Relaxed structures from a DFT study of a Si vacancy near the interface of pseudomorphic Si0.75Ge0.25 on Si(001)

They can include metastable forms and reference structures, such as a clean host or a free molecule. Learned potentials proposed many of the starting structures, and made any amorphous part.

A periodic cell (Ge30Si209, charge -2), relaxed in HSE06:
239
Lattice="12.174 0 0 0 12.174 0 0 0 32.9198" pbc="T T T"
Si 7.92 0.586 0.697
Si 11.569 1.842 0.702
Si 3.042 3.018 0.72
Si 6.683 4.275 0.698
Ge 10.347 5.46 0.725
Si 1.834 6.672 0.716
Si 5.473 7.914 0.713
Ge 9.125 9.123 0.723
Ge 0.634 10.296 0.699
Si 4.276 11.552 0.725
Ge 0.019 0.011 2.105
Si 3.667 1.198 2.096
Ge 7.314 2.428 2.1
Si 10.972 3.614 2.123
Si 2.41 4.835 2.072
Si 6.111 6.096 2.067
Si 9.756 7.294 2.135
Si 1.237 8.463 2.122
Si 4.866 9.723 2.103
Si 8.477 10.965 2.105
Si 1.876 0.586 3.49
Si 5.477 1.768 3.486
Si 9.17 3.003 3.504
Si 0.61 4.253 3.478
Ge 4.256 5.472 3.456
Si 7.918 6.687 3.456
Si 11.59 7.87 3.495
Si 3.05 9.112 3.484
Si 6.681 10.327 3.486
Ge 10.315 11.545 3.523
Si 7.31 8.487 4.822
Si 9.723 1.214 4.931
Ge 1.219 2.41 4.894
Ge 4.876 3.599 4.904
Ge 8.539 4.855 4.882
Si 0.014 6.052 4.881
Si 3.62 7.294 4.864
Si 10.988 9.68 4.858
Si 2.481 10.946 4.851
Si 6.097 12.145 4.872
Ge 5.49 7.848 6.237
Ge 9.158 9.039 6.244
Si 4.274 11.576 6.241
Si 7.894 0.594 6.27
Si 11.546 1.795 6.301
Si 3.04 3.016 6.319
Si 6.717 4.216 6.298
Si 10.395 5.435 6.282
Si 1.836 6.646 6.252
Ge 0.64 10.326 6.258
Si 1.231 8.451 7.627
Si 3.669 1.189 7.656
Si 7.31 2.399 7.659
Si 10.971 3.621 7.67
Si 2.445 4.845 7.661
Si 6.088 6.014 7.663
Si 9.753 7.209 7.674
Ge 4.89 9.739 7.65
Ge 8.542 10.918 7.675
Si 0.015 12.166 7.67
Si 1.845 0.587 9.025
Si 5.485 1.814 9.028
Si 9.14 2.994 9.026
Si 0.628 4.23 9.038
Si 4.277 5.395 9.039
Si 7.917 6.611 9.008
Ge 11.602 7.851 9.076
Ge 3.025 9.07 9.068
Si 6.712 10.275 9.079
Si 10.4 11.531 9.058
Si 9.746 1.171 10.392
Si 1.271 2.417 10.387
Si 4.879 3.601 10.442
Si 8.495 4.809 10.378
Si 2.389 10.936 10.407
Ge 6.121 12.146 10.42
Si 0.102 6.012 10.485
Ge 3.683 7.192 10.504
Ge 7.29 8.402 10.483
Si 10.977 9.719 10.452
Si 7.965 0.6 11.81
Ge 11.603 1.763 11.772
Si 3.041 3.01 11.809
Si 6.712 4.239 11.797
Ge 10.331 5.481 11.755
Si 9.148 9.13 11.807
Si 0.638 10.276 11.819
Ge 4.228 11.501 11.81
Si 1.908 6.518 11.958
Si 5.504 7.686 11.97
Si 7.298 2.414 13.135
Si 3.652 1.195 13.165
Ge 10.948 3.633 13.198
Si 9.716 7.319 13.162
Si 1.297 8.444 13.171
Ge 4.894 9.624 13.23
Si 8.532 10.948 13.171
Si 0.033 12.093 13.187
Si 2.656 4.722 13.397
Si 6.02 5.829 13.415
Si 1.861 0.522 14.53
Si 9.058 3.089 14.539
Si 0.664 4.207 14.511
Si 7.908 6.71 14.525
Ge 11.577 7.916 14.532
Si 10.354 11.551 14.528
Ge 5.372 2.136 14.555
Si 3.087 8.918 14.628
Si 6.709 10.419 14.571
Si 4.556 4.653 15.253
Si 6.029 0.132 15.853
Ge 9.701 1.237 15.903
Ge 1.241 2.39 15.933
Si 8.503 4.923 15.925
Ge 0.055 6.037 15.94
Si 7.294 8.551 15.902
Si 10.95 9.764 15.926
Si 2.467 10.854 15.895
Si 3.763 7.009 15.956
Si 3.165 3.298 17.049
Si 6.487 4.427 17.038
Si 4.249 11.631 17.234
Si 7.824 0.659 17.268
Si 11.543 1.841 17.303
Si 10.331 5.481 17.286
Si 1.88 6.725 17.331
Si 5.465 7.959 17.279
Si 9.113 9.158 17.269
Si 0.611 10.372 17.27
Si 3.662 1.389 18.474
Si 7.191 2.583 18.484
Si 12.17 0.024 18.635
Si 2.42 4.873 18.642
Si 6.103 6.136 18.618
Si 9.734 7.33 18.631
Si 1.214 8.558 18.638
Si 4.862 9.808 18.608
Si 8.49 11.003 18.615
Si 10.935 3.672 18.651
Si 1.86 0.704 19.907
Si 5.456 1.891 19.923
Si 9.043 3.091 19.92
Si 0.593 4.288 20.002
Si 4.26 5.519 19.971
Si 7.908 6.731 19.997
Si 11.559 7.945 19.99
Si 3.045 9.184 19.98
Si 6.682 10.385 19.988
Si 10.327 11.596 19.978
Si 6.072 0.063 21.309
Si 9.693 1.267 21.305
Si 1.208 2.462 21.34
Si 4.86 3.69 21.331
Si 8.509 4.897 21.342
Si 3.648 7.343 21.335
Si 10.939 9.774 21.345
Si 2.44 11.037 21.302
Si 12.163 6.118 21.353
Si 7.296 8.559 21.351
Si 7.894 0.642 22.692
Si 11.536 1.855 22.678
Si 3.037 3.076 22.698
Si 6.684 4.286 22.703
Si 10.336 5.5 22.708
Si 1.823 6.732 22.702
Si 5.47 7.943 22.707
Si 9.121 9.161 22.715
Si 0.61 10.402 22.675
Si 4.258 11.613 22.687
Si 1.212 8.567 24.05
Si 12.152 0.034 24.053
Si 3.644 1.251 24.064
Si 7.296 2.46 24.067
Si 10.951 3.674 24.065
Si 2.429 4.9 24.064
Si 6.079 6.112 24.067
Si 9.728 7.327 24.07
Si 4.861 9.778 24.055
Si 8.508 10.991 24.066
Si 1.812 0.636 25.419
Si 5.472 1.845 25.43
Si 9.126 3.059 25.43
Si 0.605 4.282 25.428
Si 4.255 5.498 25.43
Si 7.906 6.712 25.434
Si 11.563 7.94 25.421
Si 3.038 9.161 25.421
Si 6.685 10.371 25.429
Si 10.338 11.589 25.429
Si 6.078 0.018 26.796
Si 9.735 1.236 26.8
Si 1.213 2.456 26.794
Si 4.865 3.669 26.794
Si 8.515 4.882 26.796
Si 12.17 6.109 26.789
Si 3.645 7.328 26.785
Si 7.298 8.54 26.792
Si 10.949 9.758 26.791
Si 2.425 10.982 26.787
Si 7.906 0.618 28.16
Si 11.566 1.84 28.163
Si 3.043 3.055 28.159
Si 6.691 4.266 28.161
Si 10.345 5.486 28.156
Si 1.825 6.71 28.154
Si 5.474 7.921 28.151
Si 9.126 9.142 28.158
Si 0.606 10.36 28.154
Si 4.252 11.578 28.158
Si 0.004 0.009 29.522
Si 3.65 1.228 29.529
Si 7.297 2.438 29.529
Si 10.956 3.662 29.531
Si 2.435 4.882 29.52
Si 6.076 6.092 29.52
Si 9.731 7.308 29.518
Si 1.218 8.533 29.52
Si 4.868 9.744 29.514
Si 8.519 10.966 29.526
Si 1.829 0.608 30.893
Si 5.475 1.825 30.902
Si 9.126 3.038 30.89
Si 0.618 4.265 30.89
Si 4.257 5.479 30.896
Si 7.902 6.695 30.88
Si 11.563 7.907 30.874
Si 3.053 9.125 30.886
Si 6.69 10.349 30.885
Si 10.352 11.572 30.884
Si 8.495 4.862 32.24
Si 0.02 6.094 32.248
Si 7.275 8.511 32.243
Si 10.955 9.731 32.222
Si 2.477 10.956 32.244
Si 9.745 1.214 32.263
Si 1.222 2.434 32.258
Si 4.857 3.65 32.267
Si 3.651 7.301 32.269
Si 6.089 12.166 32.263

A periodic cell (Ge30Si209, charge -1, net moment 1 μB), relaxed in HSE06:
239
Lattice="12.174 0 0 0 12.174 0 0 0 32.9198" pbc="T T T"
Si 7.918 0.586 0.695
Si 11.565 1.842 0.702
Si 3.039 3.018 0.719
Si 6.682 4.275 0.696
Ge 10.345 5.459 0.725
Si 1.831 6.671 0.716
Si 5.472 7.914 0.712
Ge 9.123 9.122 0.722
Ge 0.631 10.294 0.699
Si 4.272 11.553 0.723
Ge 0.01 0.009 2.104
Si 3.657 1.199 2.094
Ge 7.308 2.428 2.097
Si 10.965 3.613 2.124
Si 2.401 4.833 2.072
Si 6.105 6.094 2.064
Si 9.75 7.293 2.135
Si 1.229 8.461 2.122
Si 4.856 9.723 2.099
Si 8.47 10.964 2.102
Si 1.863 0.59 3.488
Si 5.467 1.773 3.48
Si 9.16 3.003 3.503
Si 0.599 4.256 3.48
Ge 4.247 5.475 3.452
Si 7.91 6.688 3.453
Si 11.58 7.872 3.497
Si 3.039 9.116 3.481
Si 6.669 10.331 3.479
Ge 10.304 11.546 3.522
Si 7.291 8.49 4.812
Si 2.466 10.95 4.846
Si 9.708 1.214 4.931
Ge 1.2 2.412 4.897
Ge 4.862 3.602 4.899
Ge 8.527 4.855 4.879
Si 12.172 6.054 4.884
Si 3.605 7.296 4.859
Si 10.971 9.681 4.858
Si 6.083 12.151 4.864
Ge 5.473 7.853 6.229
Ge 9.131 9.043 6.236
Si 4.258 11.587 6.231
Si 7.874 0.599 6.267
Si 11.523 1.8 6.308
Si 3.024 3.022 6.314
Si 6.7 4.221 6.292
Si 10.377 5.436 6.286
Si 1.821 6.654 6.251
Ge 0.622 10.338 6.253
Si 1.211 8.465 7.619
Ge 4.874 9.75 7.634
Si 3.651 1.196 7.651
Si 7.29 2.407 7.655
Si 10.944 3.623 7.683
Si 2.422 4.849 7.655
Si 6.065 6.018 7.655
Si 9.711 7.211 7.664
Ge 8.517 10.921 7.668
Si 12.168 12.171 7.676
Si 1.829 0.599 9.024
Si 5.467 1.82 9.021
Si 9.104 3.001 9.041
Si 0.61 4.232 9.039
Si 4.253 5.402 9.028
Si 7.881 6.607 9.017
Ge 11.558 7.876 9.041
Ge 3.007 9.107 9.05
Si 6.687 10.283 9.073
Si 10.368 11.539 9.054
Si 9.718 1.175 10.396
Si 1.26 2.423 10.399
Si 4.853 3.607 10.433
Si 8.437 4.808 10.408
Si 0.025 6.035 10.434
Si 10.943 9.724 10.442
Si 2.38 10.962 10.415
Ge 6.11 12.158 10.414
Ge 3.652 7.218 10.463
Ge 7.263 8.409 10.478
Ge 10.289 5.483 11.75
Si 7.943 0.597 11.821
Ge 11.582 1.767 11.762
Si 3.046 3.004 11.823
Si 6.654 4.194 11.841
Si 9.123 9.118 11.808
Si 0.601 10.313 11.795
Ge 4.221 11.562 11.82
Si 1.813 6.624 11.856
Si 5.448 7.722 11.949
Si 3.708 1.243 13.242
Si 7.255 2.371 13.192
Ge 10.904 3.628 13.177
Si 2.442 4.807 13.231
Si 9.654 7.295 13.171
Si 1.226 8.495 13.153
Ge 4.878 9.666 13.215
Si 8.532 10.938 13.168
Si 0.026 12.116 13.184
Si 5.963 5.855 13.395
Si 1.861 0.572 14.515
Si 9.054 3.042 14.536
Si 0.584 4.236 14.508
Ge 11.524 7.923 14.528
Si 10.359 11.545 14.525
Si 7.859 6.645 14.569
Si 3.013 9.07 14.576
Si 6.737 10.341 14.566
Ge 5.441 2.068 14.762
Si 4.098 5.152 14.916
Si 6.11 0.017 15.859
Ge 9.752 1.225 15.912
Ge 1.304 2.454 15.896
Si 8.478 4.84 15.931
Ge 0.007 6.058 15.941
Si 3.629 7.247 15.942
Si 7.303 8.502 15.913
Si 10.945 9.767 15.932
Si 2.452 10.94 15.905
Si 3.302 3.405 16.912
Si 6.62 4.213 17.227
Si 4.294 11.61 17.229
Si 7.893 0.59 17.286
Si 11.611 1.861 17.297
Si 10.304 5.455 17.296
Si 1.822 6.761 17.34
Si 5.464 7.922 17.269
Si 9.125 9.127 17.278
Si 0.612 10.387 17.268
Si 3.754 1.428 18.407
Si 0.034 0.039 18.635
Si 7.327 2.453 18.615
Si 2.483 4.9 18.585
Si 6.088 6.072 18.6
Si 9.739 7.306 18.638
Si 4.874 9.778 18.616
Si 8.535 10.959 18.641
Si 10.973 3.664 18.652
Si 1.203 8.585 18.658
Si 1.923 0.729 19.865
Si 5.492 1.862 19.95
Si 9.146 3.05 19.994
Si 0.653 4.281 19.962
Si 4.273 5.511 19.985
Si 7.905 6.701 19.982
Si 11.562 7.934 20
Si 3.058 9.174 19.989
Si 6.701 10.36 19.992
Si 10.372 11.583 19.989
Si 6.089 0.03 21.327
Si 1.25 2.46 21.322
Si 4.885 3.676 21.335
Si 8.532 4.881 21.345
Si 0.03 6.102 21.335
Si 3.665 7.337 21.346
Si 2.476 11.049 21.285
Si 9.754 1.228 21.354
Si 7.309 8.532 21.35
Si 10.966 9.762 21.357
Si 7.917 0.625 22.701
Si 11.594 1.841 22.692
Si 3.063 3.067 22.701
Si 6.707 4.274 22.708
Si 10.369 5.49 22.695
Si 1.844 6.721 22.707
Si 5.488 7.931 22.715
Si 9.137 9.148 22.713
Si 0.645 10.401 22.669
Si 4.276 11.596 22.701
Si 1.238 8.563 24.047
Si 0.016 0.02 24.064
Si 3.664 1.24 24.069
Si 7.315 2.447 24.07
Si 10.976 3.664 24.06
Si 2.449 4.888 24.067
Si 6.098 6.1 24.072
Si 9.756 7.315 24.063
Si 4.878 9.762 24.066
Si 8.523 10.974 24.071
Si 1.839 0.625 25.432
Si 5.489 1.837 25.435
Si 9.147 3.05 25.426
Si 0.623 4.275 25.43
Si 4.273 5.488 25.434
Si 7.929 6.703 25.43
Si 11.584 7.938 25.417
Si 3.055 9.148 25.429
Si 6.701 10.36 25.435
Si 10.359 11.58 25.426
Si 6.091 0.008 26.8
Si 9.749 1.227 26.797
Si 1.227 2.448 26.797
Si 4.878 3.659 26.797
Si 8.531 4.872 26.793
Si 0.011 6.105 26.787
Si 3.659 7.316 26.79
Si 7.314 8.528 26.792
Si 10.964 9.751 26.791
Si 2.443 10.97 26.796
Si 7.919 0.612 28.159
Si 11.576 1.834 28.163
Si 3.054 3.049 28.162
Si 6.704 4.261 28.16
Si 10.358 5.482 28.153
Si 1.836 6.703 28.157
Si 5.488 7.913 28.153
Si 9.139 9.137 28.158
Si 0.617 10.354 28.157
Si 4.266 11.57 28.165
Si 0.01 0.003 29.523
Si 3.657 1.222 29.531
Si 7.305 2.432 29.528
Si 10.963 3.657 29.529
Si 2.442 4.875 29.522
Si 6.084 6.084 29.521
Si 9.739 7.302 29.517
Si 1.225 8.526 29.522
Si 4.878 9.735 29.517
Si 8.526 10.96 29.525
Si 1.833 0.605 30.894
Si 5.48 1.823 30.901
Si 9.131 3.036 30.889
Si 0.622 4.26 30.89
Si 4.262 5.475 30.896
Si 7.908 6.692 30.88
Si 11.568 7.903 30.875
Si 3.059 9.12 30.887
Si 6.697 10.345 30.886
Si 10.357 11.569 30.884
Si 8.496 4.859 32.239
Si 0.02 6.089 32.248
Si 7.277 8.508 32.243
Si 10.955 9.728 32.222
Si 2.477 10.952 32.243
Si 9.745 1.212 32.262
Si 1.22 2.43 32.258
Si 4.857 3.646 32.267
Si 3.651 7.296 32.269
Si 6.089 12.163 32.262

A periodic cell (Ge30Si209, charge -3, net moment 1 μB), relaxed in HSE06:
239
Lattice="12.174 0 0 0 12.174 0 0 0 32.9198" pbc="T T T"
Si 7.919 0.584 0.695
Si 11.567 1.841 0.7
Si 3.041 3.015 0.719
Si 6.681 4.273 0.696
Ge 10.345 5.458 0.724
Si 1.832 6.67 0.715
Si 5.472 7.912 0.712
Ge 9.123 9.121 0.721
Ge 0.633 10.293 0.698
Si 4.275 11.55 0.724
Ge 0.018 0.009 2.103
Si 3.665 1.196 2.094
Ge 7.313 2.425 2.098
Si 10.971 3.612 2.123
Si 2.408 4.832 2.07
Si 6.11 6.093 2.065
Si 9.754 7.292 2.135
Si 1.236 8.46 2.122
Si 4.864 9.72 2.102
Si 8.476 10.962 2.105
Si 1.875 0.583 3.488
Si 5.475 1.766 3.484
Si 9.169 3 3.503
Si 0.608 4.252 3.476
Ge 4.254 5.47 3.454
Si 7.916 6.685 3.454
Si 11.588 7.868 3.494
Si 3.048 9.111 3.483
Si 6.68 10.324 3.485
Ge 10.314 11.543 3.523
Si 7.309 8.485 4.82
Si 2.48 10.944 4.85
Si 9.722 1.212 4.93
Ge 1.218 2.408 4.892
Ge 4.875 3.596 4.903
Ge 8.537 4.852 4.88
Si 0.012 6.05 4.879
Si 3.618 7.292 4.862
Si 10.987 9.678 4.856
Si 6.095 12.143 4.869
Ge 5.489 7.846 6.235
Ge 9.157 9.037 6.243
Si 4.272 11.575 6.24
Si 7.892 0.591 6.268
Si 11.544 1.794 6.301
Si 3.038 3.014 6.318
Si 6.715 4.215 6.297
Si 10.393 5.433 6.282
Si 1.834 6.644 6.251
Ge 0.639 10.325 6.257
Si 1.229 8.449 7.626
Ge 4.888 9.737 7.649
Si 3.667 1.187 7.655
Si 7.308 2.397 7.658
Si 10.969 3.62 7.668
Si 2.442 4.843 7.66
Si 6.086 6.012 7.662
Si 9.751 7.206 7.673
Ge 8.541 10.916 7.673
Si 0.013 12.164 7.669
Si 1.843 0.586 9.023
Si 5.483 1.813 9.027
Si 9.138 2.993 9.024
Si 0.625 4.229 9.035
Si 4.275 5.394 9.037
Si 7.914 6.611 9.007
Ge 11.599 7.85 9.074
Ge 3.023 9.07 9.066
Si 6.711 10.274 9.078
Si 10.398 11.53 9.057
Si 9.744 1.171 10.392
Si 1.268 2.416 10.384
Si 4.877 3.6 10.441
Si 8.493 4.809 10.375
Si 2.387 10.935 10.406
Ge 6.12 12.146 10.419
Si 0.1 6.01 10.483
Ge 3.68 7.191 10.502
Ge 7.287 8.4 10.482
Si 10.975 9.717 10.451
Si 7.963 0.6 11.81
Ge 11.601 1.763 11.771
Si 3.037 3.009 11.806
Si 6.711 4.239 11.796
Ge 10.329 5.481 11.753
Si 9.146 9.129 11.806
Si 0.636 10.276 11.817
Ge 4.227 11.501 11.809
Si 1.905 6.518 11.956
Si 5.501 7.686 11.97
Si 7.296 2.415 13.134
Si 3.649 1.195 13.163
Ge 10.946 3.634 13.197
Si 9.714 7.318 13.161
Si 1.295 8.444 13.17
Ge 4.891 9.624 13.229
Si 8.53 10.948 13.169
Si 0.032 12.093 13.186
Si 2.654 4.721 13.394
Si 6.018 5.829 13.414
Si 1.859 0.522 14.529
Si 9.056 3.09 14.539
Si 0.663 4.207 14.508
Si 7.906 6.711 14.524
Ge 11.575 7.916 14.531
Si 10.352 11.552 14.526
Ge 5.368 2.139 14.553
Si 3.085 8.917 14.627
Si 6.707 10.422 14.57
Si 4.555 4.648 15.251
Si 6.026 0.135 15.852
Ge 9.699 1.238 15.901
Ge 1.239 2.391 15.931
Si 8.501 4.924 15.925
Ge 0.055 6.037 15.938
Si 7.292 8.553 15.901
Si 10.948 9.764 15.925
Si 2.465 10.854 15.894
Si 3.763 7.007 15.952
Si 3.164 3.298 17.046
Si 6.486 4.426 17.038
Si 4.247 11.631 17.233
Si 7.822 0.66 17.267
Si 11.541 1.843 17.302
Si 10.33 5.482 17.284
Si 1.88 6.726 17.328
Si 5.463 7.959 17.277
Si 9.112 9.159 17.267
Si 0.609 10.373 17.268
Si 3.659 1.39 18.473
Si 7.191 2.584 18.484
Si 12.168 0.025 18.634
Si 10.933 3.674 18.649
Si 2.419 4.874 18.639
Si 6.102 6.136 18.616
Si 9.733 7.331 18.629
Si 1.213 8.559 18.636
Si 4.861 9.809 18.606
Si 8.488 11.004 18.614
Si 1.857 0.705 19.907
Si 5.455 1.892 19.921
Si 9.043 3.092 19.92
Si 0.592 4.289 20
Si 4.259 5.52 19.969
Si 7.906 6.732 19.995
Si 11.557 7.946 19.989
Si 3.044 9.186 19.978
Si 6.679 10.386 19.986
Si 10.325 11.597 19.976
Si 6.069 0.064 21.308
Si 9.691 1.268 21.304
Si 1.205 2.462 21.34
Si 4.858 3.691 21.329
Si 8.508 4.898 21.341
Si 3.647 7.344 21.334
Si 7.294 8.56 21.349
Si 10.937 9.774 21.343
Si 2.438 11.038 21.3
Si 12.162 6.119 21.351
Si 7.892 0.643 22.69
Si 11.534 1.856 22.678
Si 3.035 3.077 22.697
Si 6.682 4.287 22.702
Si 10.335 5.501 22.706
Si 1.821 6.733 22.7
Si 5.468 7.944 22.705
Si 9.119 9.162 22.713
Si 0.608 10.402 22.674
Si 4.256 11.613 22.685
Si 1.21 8.567 24.048
Si 12.151 0.034 24.052
Si 3.642 1.251 24.062
Si 7.294 2.461 24.065
Si 10.948 3.674 24.064
Si 2.426 4.9 24.062
Si 6.077 6.113 24.066
Si 9.726 7.327 24.068
Si 4.859 9.778 24.053
Si 8.505 10.992 24.064
Si 1.811 0.636 25.418
Si 5.47 1.846 25.429
Si 9.124 3.059 25.429
Si 0.603 4.282 25.426
Si 4.253 5.498 25.429
Si 7.904 6.713 25.433
Si 11.561 7.94 25.419
Si 3.036 9.161 25.419
Si 6.684 10.371 25.427
Si 10.336 11.589 25.428
Si 6.076 0.017 26.795
Si 9.733 1.235 26.798
Si 1.211 2.456 26.793
Si 4.863 3.669 26.793
Si 8.513 4.881 26.794
Si 12.167 6.109 26.787
Si 3.643 7.328 26.784
Si 7.296 8.54 26.791
Si 10.947 9.758 26.79
Si 2.423 10.981 26.785
Si 7.905 0.617 28.158
Si 11.563 1.84 28.16
Si 3.041 3.054 28.158
Si 6.689 4.265 28.16
Si 10.343 5.485 28.153
Si 1.823 6.71 28.152
Si 5.472 7.92 28.151
Si 9.124 9.141 28.157
Si 0.604 10.36 28.152
Si 4.25 11.577 28.157
Si 0.001 0.009 29.521
Si 3.648 1.228 29.527
Si 7.295 2.436 29.527
Si 10.954 3.661 29.53
Si 2.433 4.881 29.518
Si 6.074 6.09 29.519
Si 9.729 7.306 29.516
Si 1.216 8.532 29.519
Si 4.865 9.743 29.514
Si 8.517 10.965 29.525
Si 1.827 0.607 30.892
Si 5.474 1.824 30.901
Si 9.124 3.037 30.889
Si 0.616 4.263 30.888
Si 4.255 5.477 30.895
Si 7.901 6.694 30.879
Si 11.562 7.905 30.873
Si 3.051 9.123 30.885
Si 6.688 10.347 30.884
Si 10.351 11.572 30.883
Si 8.492 4.86 32.238
Si 0.019 6.092 32.247
Si 7.273 8.51 32.241
Si 10.953 9.729 32.219
Si 2.476 10.955 32.242
Si 9.743 1.213 32.261
Si 1.22 2.433 32.256
Si 4.855 3.647 32.266
Si 3.649 7.299 32.268
Si 6.087 12.165 32.261
